Relaxed point defects in SbAl6In6As11 (P2221)

Each is one defect in a periodic cell, named by the atoms that it adds and removes. Nearby atoms may have rearranged, and its site needn't be the most stable one. Unless it was free, the lattice is the bulk crystal's, which may come from another functional.

One interstitial H atom (Al48As88HIn48Sb8, charge +1), loosely relaxed in r2SCAN+rVV10:
193
Lattice="0 0 -11.8238 11.8207 0 -5.9119 0 -35.2982 0" pbc="T T T"
Al 11.71 -33.632 -16.35
In 11.802 -27.762 -16.252
Al 11.808 -21.99 -16.257
In 11.812 -16.196 -16.261
Al 11.814 -10.404 -16.263
In 11.811 -4.626 -16.265
In 8.851 -1.678 -16.249
As 7.432 -32.148 -14.876
As 7.376 -20.544 -14.935
As 7.384 -8.954 -14.939
As 10.176 -29.24 -14.784
As 10.484 -23.442 -14.777
As 10.179 -17.646 -14.783
As 10.491 -11.851 -14.786
As 10.181 -6.055 -14.776
Sb 10.487 -0.01 -14.77
As 7.374 -26.34 -14.624
As 7.379 -14.749 -14.628
As 7.382 -3.153 -14.632
In 8.868 -33.659 -13.265
In 5.906 -30.678 -13.303
Al 8.848 -27.786 -13.302
Al 5.897 -24.888 -13.298
Al 11.805 -24.885 -13.299
In 8.853 -21.982 -13.299
In 5.901 -19.089 -13.303
In 11.811 -19.091 -13.304
Al 8.857 -16.197 -13.305
Al 5.903 -13.301 -13.306
Al 11.814 -13.3 -13.308
In 8.86 -10.408 -13.306
In 5.907 -7.513 -13.306
In 11.816 -7.516 -13.306
Al 2.953 -4.615 -13.291
Al 8.858 -4.606 -13.304
Al 5.895 -1.728 -13.304
Al 11.816 -1.749 -13.331
In 11.768 -30.658 -13.246
As 4.414 -26.34 -11.975
As 10.326 -26.342 -11.981
As 4.424 -14.748 -11.982
As 10.336 -14.748 -11.984
As 4.412 -3.144 -11.961
As 10.325 -3.143 -11.973
As 1.602 -29.219 -11.839
As 7.528 -29.238 -11.818
As 1.309 -23.443 -11.824
As 7.222 -23.443 -11.824
As 1.624 -17.647 -11.825
As 7.535 -17.646 -11.825
As 7.227 -11.851 -11.828
As 1.315 -11.849 -11.829
As 1.627 -6.062 -11.827
As 7.537 -6.052 -11.83
Sb 1.312 -0.014 -11.834
Sb 7.2 -0.009 -11.816
As 4.411 -32.153 -11.694
As 10.32 -32.162 -11.653
As 4.425 -20.545 -11.67
As 10.334 -20.542 -11.668
As 4.427 -8.952 -11.672
As 10.335 -8.952 -11.672
Al 5.905 -33.55 -10.358
Al 2.974 -30.645 -10.411
In 8.858 -13.303 -10.35
Al 5.904 -10.405 -10.35
Al 11.814 -10.405 -10.351
In 11.81 -4.618 -10.355
Al 11.8 -33.564 -10.304
Al 8.854 -30.678 -10.345
In 5.898 -27.774 -10.344
In 11.807 -27.773 -10.346
In 2.941 -24.878 -10.342
In 8.852 -24.883 -10.343
Al 5.898 -21.991 -10.345
Al 11.808 -21.989 -10.343
Al 2.946 -19.094 -10.347
Al 8.855 -19.093 -10.346
In 5.901 -16.196 -10.349
In 11.812 -16.196 -10.349
In 2.947 -13.3 -10.35
Al 2.952 -7.508 -10.345
Al 8.859 -7.506 -10.349
In 5.904 -4.617 -10.348
In 2.916 -1.687 -10.342
In 8.855 -1.665 -10.35
As 1.299 -32.027 -9.192
As 7.389 -32.15 -9.025
As 1.466 -20.544 -9.025
As 7.375 -20.545 -9.024
As 1.474 -8.954 -9.027
As 7.386 -8.955 -9.028
As 4.262 -29.25 -8.869
As 10.175 -29.234 -8.872
As 4.575 -23.442 -8.864
As 10.484 -23.443 -8.865
As 4.269 -17.646 -8.871
As 10.179 -17.645 -8.871
As 10.492 -11.852 -8.873
As 4.581 -11.849 -8.872
As 4.278 -6.057 -8.865
As 10.188 -6.06 -8.868
Sb 4.64 -0.052 -8.923
Sb 10.484 -0.007 -8.859
As 1.467 -26.339 -8.707
As 7.377 -26.343 -8.707
As 1.471 -14.749 -8.717
As 7.38 -14.748 -8.716
As 1.483 -3.172 -8.722
As 7.414 -3.171 -8.73
H 2.186 -32.964 -8.421
In 8.821 -33.658 -7.406
In 5.924 -30.678 -7.415
In 11.8 -30.682 -7.398
Al 2.939 -27.789 -7.391
Al 8.852 -27.787 -7.383
Al 5.896 -24.889 -7.388
Al 11.806 -24.886 -7.39
In 2.944 -21.982 -7.39
In 8.852 -21.984 -7.388
In 5.901 -19.09 -7.391
In 11.81 -19.09 -7.392
Al 2.947 -16.198 -7.392
Al 8.857 -16.196 -7.392
Al 5.902 -13.3 -7.394
Al 11.814 -13.3 -7.395
In 2.949 -10.406 -7.392
In 8.86 -10.409 -7.393
In 5.91 -7.518 -7.392
In 11.819 -7.52 -7.397
Al 2.96 -4.616 -7.386
Al 8.873 -4.618 -7.387
Al 5.939 -1.755 -7.396
Al 11.806 -1.73 -7.389
In 3.335 -34.024 -6.939
As 4.41 -26.341 -6.07
As 10.324 -26.335 -6.065
As 4.425 -14.748 -6.07
As 10.336 -14.748 -6.071
As 4.416 -3.141 -6.061
As 10.325 -3.149 -6.049
As 1.63 -29.249 -5.9
As 7.525 -29.24 -5.903
As 1.308 -23.437 -5.915
As 7.217 -23.441 -5.913
As 1.623 -17.647 -5.914
As 7.536 -17.647 -5.914
As 1.315 -11.85 -5.917
As 7.226 -11.851 -5.915
As 1.626 -6.054 -5.919
As 7.537 -6.053 -5.916
Sb 7.209 -0.01 -5.897
As 10.275 -32.144 -5.811
As 4.424 -20.543 -5.757
As 10.334 -20.544 -5.758
As 4.425 -8.95 -5.758
As 10.335 -8.952 -5.761
Sb 1.241 -0.049 -5.848
As 4.503 -32.101 -5.679
Al 5.966 -33.581 -4.363
Al 2.93 -30.689 -4.4
Al 8.849 -30.691 -4.432
In 5.892 -27.77 -4.436
In 2.941 -24.871 -4.437
In 8.848 -24.876 -4.431
Al 5.897 -21.989 -4.432
Al 2.945 -19.094 -4.435
Al 8.856 -19.094 -4.434
In 5.902 -16.197 -4.437
In 2.947 -13.301 -4.438
In 8.857 -13.303 -4.437
Al 5.904 -10.404 -4.438
Al 2.949 -7.504 -4.435
Al 8.86 -7.506 -4.436
In 5.902 -4.615 -4.437
In 2.937 -1.71 -4.399
As 1.481 -32.158 -3.079
As 1.466 -20.545 -3.111
As 1.476 -8.956 -3.118
As 4.269 -29.237 -2.953
As 4.576 -23.442 -2.951
As 4.269 -17.646 -2.959
As 4.582 -11.851 -2.961
As 4.272 -6.052 -2.954
Sb 4.58 -0.01 -2.96
As 1.467 -26.333 -2.808
As 1.47 -14.749 -2.805
As 1.465 -3.174 -2.792
In 2.951 -33.654 -1.477
Al 2.941 -27.774 -1.486
In 2.943 -21.985 -1.475
Al 2.946 -16.197 -1.48
In 2.951 -10.407 -1.482

One interstitial H atom (Al48As88HIn48Sb8, charge -1), loosely relaxed in r2SCAN+rVV10:
193
Lattice="0 0 -11.8238 11.8207 0 -5.9119 0 -35.2982 0" pbc="T T T"
Al 8.869 -30.712 -16.252
In 8.873 -24.916 -16.256
Al 8.869 -19.104 -16.254
In 11.819 -16.195 -16.256
In 8.862 -13.287 -16.255
Al 11.809 -10.382 -16.255
Al 8.874 -7.434 -16.204
In 11.743 -4.627 -16.208
As 7.404 -32.173 -14.935
As 7.392 -20.557 -14.93
As 7.381 -8.942 -14.941
As 7.416 -3.136 -14.909
As 10.197 -29.264 -14.771
As 10.504 -23.461 -14.776
As 10.189 -17.652 -14.775
As 10.491 -11.844 -14.775
Sb 10.535 -0.006 -14.77
As 10.052 -5.927 -14.656
As 7.396 -26.358 -14.621
As 7.387 -14.751 -14.623
In 8.885 -33.641 -13.308
In 5.925 -30.734 -13.295
Al 2.968 -27.819 -13.299
Al 8.874 -27.811 -13.299
Al 5.919 -24.913 -13.295
In 2.96 -22.01 -13.299
In 8.871 -22.011 -13.298
In 5.912 -19.103 -13.299
Al 2.953 -16.198 -13.299
Al 8.865 -16.197 -13.297
Al 5.905 -13.298 -13.3
Al 11.814 -13.293 -13.301
In 8.855 -10.379 -13.3
In 5.893 -7.499 -13.311
In 11.752 -7.433 -13.337
Al 8.589 -4.311 -13.122
Al 6.289 -2.074 -13.037
H 7.407 -3.125 -12.16
As 4.444 -26.366 -11.973
As 10.354 -26.362 -11.974
As 4.426 -14.748 -11.973
As 10.337 -14.745 -11.971
As 4.395 -3.187 -11.934
As 10.371 -3.091 -11.947
Sb 1.339 -35.291 -11.839
Sb 7.273 -35.264 -11.791
As 1.642 -29.262 -11.82
As 7.552 -29.26 -11.825
As 1.33 -23.461 -11.818
As 7.24 -23.46 -11.818
As 1.634 -17.653 -11.819
As 7.543 -17.652 -11.819
As 1.309 -11.845 -11.82
As 7.225 -11.849 -11.827
As 7.497 -6.081 -11.803
As 1.598 -6.039 -11.806
As 4.414 -32.171 -11.686
As 10.353 -32.163 -11.672
As 4.437 -20.557 -11.665
As 10.347 -20.557 -11.664
As 4.417 -8.945 -11.665
As 10.346 -8.946 -11.675
Al 5.898 -10.397 -10.351
Al 8.863 -7.498 -10.356
In 2.954 -1.653 -10.351
Al 0.017 -33.595 -10.348
Al 5.907 -33.579 -10.347
Al 2.966 -30.717 -10.346
Al 8.881 -30.707 -10.35
In 0.005 -27.822 -10.344
In 5.918 -27.828 -10.337
In 2.963 -24.919 -10.342
In 8.873 -24.919 -10.342
Al 0.006 -22.01 -10.341
Al 5.915 -22.009 -10.342
Al 2.958 -19.105 -10.343
Al 8.868 -19.104 -10.343
In 5.91 -16.193 -10.343
In 2.948 -13.283 -10.342
In 8.862 -13.278 -10.338
Al 11.814 -10.389 -10.346
Al 2.934 -7.489 -10.341
In 5.876 -4.633 -10.317
In 8.906 -1.623 -10.317
As 1.504 -32.168 -9.011
As 7.403 -32.146 -9.024
As 1.483 -20.557 -9.018
As 7.391 -20.557 -9.019
As 7.385 -8.958 -9.034
As 1.444 -8.927 -9.013
As 4.29 -29.276 -8.854
As 10.211 -29.274 -8.858
As 4.595 -23.462 -8.864
As 10.504 -23.461 -8.864
As 4.279 -17.652 -8.865
As 10.188 -17.652 -8.865
As 4.573 -11.837 -8.858
As 10.491 -11.834 -8.854
As 10.182 -6.041 -8.881
Sb 4.603 -0.008 -8.873
Sb 10.538 -35.279 -8.822
As 4.247 -6.074 -8.827
As 1.485 -26.365 -8.709
As 7.398 -26.367 -8.708
As 1.475 -14.749 -8.71
As 7.386 -14.745 -8.709
As 1.477 -3.148 -8.748
As 7.399 -3.144 -8.744
In 2.971 -33.657 -7.381
In 8.866 -33.624 -7.396
In 0.016 -30.722 -7.386
In 5.919 -30.738 -7.364
Al 2.966 -27.818 -7.387
Al 8.88 -27.821 -7.388
Al 0.009 -24.913 -7.386
Al 5.921 -24.914 -7.387
In 2.962 -22.011 -7.387
In 8.871 -22.009 -7.387
In 0.003 -19.103 -7.387
In 5.912 -19.104 -7.387
Al 2.954 -16.198 -7.388
Al 8.863 -16.197 -7.387
Al 5.903 -13.289 -7.389
Al 11.815 -13.293 -7.388
In 2.931 -10.369 -7.387
In 8.859 -10.367 -7.371
In 5.903 -7.521 -7.396
In 11.805 -7.483 -7.386
Al 2.923 -4.589 -7.39
Al 8.852 -4.589 -7.406
Al 0.048 -1.714 -7.376
Al 5.922 -1.732 -7.4
As 4.442 -26.362 -6.065
As 10.352 -26.361 -6.065
As 4.43 -14.748 -6.064
As 10.339 -14.749 -6.064
As 10.37 -3.16 -6.102
As 4.386 -3.121 -6.086
Sb 7.213 -35.272 -5.941
As 1.647 -29.264 -5.907
As 7.551 -29.259 -5.908
As 1.33 -23.46 -5.907
As 7.239 -23.459 -5.908
As 1.634 -17.652 -5.907
As 7.544 -17.654 -5.908
As 1.315 -11.848 -5.91
As 7.228 -11.847 -5.911
As 1.612 -6.054 -5.919
As 7.543 -6.074 -5.944
Sb 1.366 -0.012 -5.876
As 10.34 -32.159 -5.755
As 4.436 -20.558 -5.752
As 10.348 -20.557 -5.752
As 4.438 -32.194 -5.734
As 4.422 -8.952 -5.745
As 10.328 -8.917 -5.729
In 5.859 -4.631 -4.532
In 8.94 -1.598 -4.548
Al 5.877 -33.663 -4.358
Al 0.019 -33.597 -4.427
Al 2.969 -30.722 -4.431
In 0.012 -27.822 -4.429
In 5.917 -27.818 -4.428
In 2.963 -24.917 -4.431
Al 0.005 -22.009 -4.43
Al 5.915 -22.009 -4.43
Al 2.957 -19.104 -4.431
In -0.001 -16.194 -4.431
In 5.91 -16.196 -4.432
In 2.954 -13.286 -4.432
Al 5.906 -10.395 -4.43
Al 2.94 -7.486 -4.434
In 0.005 -4.585 -4.44
In 3.065 -1.592 -4.36
As 1.524 -32.186 -3.096
As 1.481 -20.557 -3.106
As 1.465 -8.942 -3.107
As 4.594 -23.461 -2.951
As 4.278 -17.653 -2.953
As 4.265 -6.04 -2.958
As 4.292 -29.267 -2.95
As 4.582 -11.845 -2.946
As 1.488 -26.363 -2.796
As 1.477 -14.747 -2.798
As 1.52 -3.134 -2.842
Sb 4.797 -0.155 -2.768
In 3.036 -33.723 -1.536
In 0.029 -30.743 -1.474
Al 0.009 -24.912 -1.475
In 0.001 -19.103 -1.475
In 2.941 -10.385 -1.474
Al 2.931 -4.596 -1.467
Al 0.048 -1.73 -1.488

One interstitial H atom (Al48As88HIn48Sb8, atomic moments summing to 0.5 μB), loosely relaxed in r2SCAN+rVV10:
193
Lattice="0 0 -11.8238 11.8207 0 -5.9119 0 -35.2982 0" pbc="T T T"
In 11.815 -27.784 -16.253
In 11.818 -16.198 -16.259
Al 11.811 -10.406 -16.266
In 11.8 -4.605 -16.258
As 7.411 -32.116 -14.942
As 7.387 -20.55 -14.935
As 7.381 -8.95 -14.945
As 10.195 -29.248 -14.779
As 10.499 -23.451 -14.776
As 10.188 -17.651 -14.78
As 10.491 -11.851 -14.782
As 10.184 -6.058 -14.773
As 7.456 -3.188 -14.787
Sb 10.561 -35.292 -14.749
As 7.391 -26.348 -14.62
As 7.385 -14.752 -14.628
In 8.931 -33.555 -13.352
In 5.918 -30.692 -13.292
Al 2.956 -27.801 -13.298
Al 8.871 -27.798 -13.301
Al 5.912 -24.902 -13.295
In 2.957 -21.999 -13.301
In 8.867 -21.996 -13.301
In 5.91 -19.099 -13.302
Al 8.863 -16.2 -13.304
Al 5.907 -13.303 -13.303
Al 11.815 -13.301 -13.305
In 8.859 -10.395 -13.307
In 5.904 -7.506 -13.308
In 11.817 -7.508 -13.313
Al 8.839 -4.575 -13.316
Al 6.319 -2.194 -12.892
As 4.436 -26.356 -11.972
As 10.348 -26.351 -11.976
As 4.43 -14.752 -11.978
As 10.34 -14.752 -11.98
As 10.363 -3.142 -12.006
Sb 1.267 -35.266 -11.914
Sb 7.152 -35.124 -11.943
As 4.325 -3.191 -11.916
As 1.621 -29.237 -11.817
As 7.55 -29.244 -11.818
As 1.325 -23.451 -11.822
As 7.235 -23.448 -11.824
As 1.631 -17.651 -11.822
As 7.542 -17.651 -11.824
As 1.318 -11.852 -11.83
As 7.227 -11.851 -11.83
As 1.605 -6.064 -11.826
As 7.524 -6.051 -11.837
H 7.318 -2.964 -11.849
As 4.386 -32.118 -11.681
As 10.361 -32.135 -11.661
As 4.434 -20.551 -11.668
As 10.344 -20.549 -11.667
As 4.421 -8.946 -11.67
As 10.338 -8.95 -11.673
In 8.721 -1.739 -10.489
Al 0.007 -33.573 -10.359
In 8.861 -13.297 -10.35
Al 5.902 -10.4 -10.355
Al 11.813 -10.4 -10.351
Al 8.856 -7.491 -10.364
In 11.819 -4.596 -10.361
In 2.892 -1.61 -10.379
Al 5.862 -33.512 -10.331
Al 2.939 -30.675 -10.334
Al 8.872 -30.687 -10.34
In 5.911 -27.805 -10.335
In 2.957 -24.9 -10.344
In 8.868 -24.897 -10.347
Al 0.002 -22.001 -10.344
Al 5.912 -21.999 -10.345
Al 2.955 -19.1 -10.345
Al 8.865 -19.099 -10.346
In 5.909 -16.2 -10.347
In 11.818 -16.199 -10.347
In 2.952 -13.297 -10.349
Al 2.939 -7.502 -10.341
In 5.87 -4.63 -10.336
As 1.495 -32.158 -9.01
As 7.393 -32.131 -9.01
As 1.479 -20.551 -9.022
As 7.388 -20.549 -9.022
As 1.468 -8.964 -9.028
As 7.387 -8.954 -9.04
Sb 10.399 -0.024 -8.955
As 10.203 -29.256 -8.858
As 4.59 -23.451 -8.866
As 10.499 -23.45 -8.867
As 4.278 -17.651 -8.868
As 10.187 -17.651 -8.868
As 10.493 -11.851 -8.87
As 4.585 -11.85 -8.871
As 10.179 -6.038 -8.879
Sb 4.59 0.002 -8.891
As 4.282 -29.256 -8.848
As 4.253 -6.076 -8.836
As 1.482 -26.348 -8.708
As 7.392 -26.348 -8.714
As 1.476 -14.75 -8.714
As 7.386 -14.75 -8.716
As 7.357 -3.154 -8.715
As 1.489 -3.137 -8.744
Al 11.775 -1.727 -7.46
In 2.979 -33.63 -7.384
In 8.856 -33.631 -7.404
In 0.016 -30.691 -7.39
In 5.911 -30.704 -7.357
Al 2.961 -27.795 -7.383
Al 8.872 -27.794 -7.394
Al 0.003 -24.899 -7.387
Al 5.915 -24.898 -7.389
In 2.957 -22 -7.389
In 8.868 -21.997 -7.39
In 0 -19.1 -7.391
In 5.91 -19.099 -7.388
Al 2.953 -16.2 -7.391
Al 8.863 -16.199 -7.392
Al 5.906 -13.302 -7.393
Al 11.816 -13.301 -7.394
In 2.948 -10.402 -7.392
In 8.854 -10.401 -7.397
In 5.898 -7.534 -7.398
In 11.799 -7.505 -7.399
Al 2.941 -4.591 -7.39
Al 8.85 -4.594 -7.4
Al 0.071 -1.72 -7.35
Al 5.901 -1.719 -7.383
As 4.435 -26.343 -6.063
As 10.34 -26.343 -6.066
As 4.429 -14.751 -6.068
As 10.34 -14.751 -6.069
As 4.403 -3.126 -6.051
As 10.336 -3.143 -6.08
Sb 7.21 -35.27 -5.917
As 1.641 -29.246 -5.906
As 7.542 -29.228 -5.912
As 1.324 -23.449 -5.91
As 7.234 -23.446 -5.911
As 1.631 -17.651 -5.912
As 7.543 -17.651 -5.913
As 1.316 -11.852 -5.915
As 7.225 -11.852 -5.915
As 1.621 -6.051 -5.92
As 7.538 -6.075 -5.943
As 10.325 -32.155 -5.77
As 4.432 -20.551 -5.755
As 10.345 -20.551 -5.755
As 10.331 -8.956 -5.763
Sb 1.407 -0.001 -5.845
As 4.436 -32.176 -5.727
As 4.42 -8.959 -5.75
Al 8.872 -30.674 -4.452
In 5.891 -4.632 -4.49
In 8.912 -1.607 -4.476
Al 0.002 -33.598 -4.422
Al 5.907 -33.612 -4.357
Al 2.956 -30.703 -4.432
In 0.004 -27.799 -4.429
In 5.906 -27.791 -4.426
In 2.955 -24.896 -4.43
In 8.863 -24.894 -4.432
Al 0.001 -21.998 -4.433
Al 5.909 -21.999 -4.432
Al 2.954 -19.1 -4.434
Al 8.866 -19.1 -4.434
In 5.908 -16.2 -4.437
In 2.951 -13.298 -4.436
In 8.861 -13.299 -4.437
Al 5.902 -10.406 -4.433
Al 2.947 -7.494 -4.436
Al 8.865 -7.498 -4.438
In 3.086 -1.625 -4.305
As 1.502 -32.172 -3.1
As 1.478 -20.55 -3.109
As 1.467 -8.947 -3.118
As 4.279 -29.252 -2.952
As 4.59 -23.452 -2.951
As 4.277 -17.65 -2.956
As 4.58 -11.852 -2.952
As 4.272 -6.044 -2.958
As 1.481 -26.35 -2.797
As 1.476 -14.752 -2.802
As 1.488 -3.137 -2.829
Sb 4.842 -0.084 -2.701
In 3.014 -33.663 -1.517
In 0.017 -30.715 -1.471
Al 0.002 -24.898 -1.477
In 0 -19.099 -1.477
Al 2.953 -16.201 -1.478
In 2.946 -10.392 -1.482
Al 2.915 -4.617 -1.483
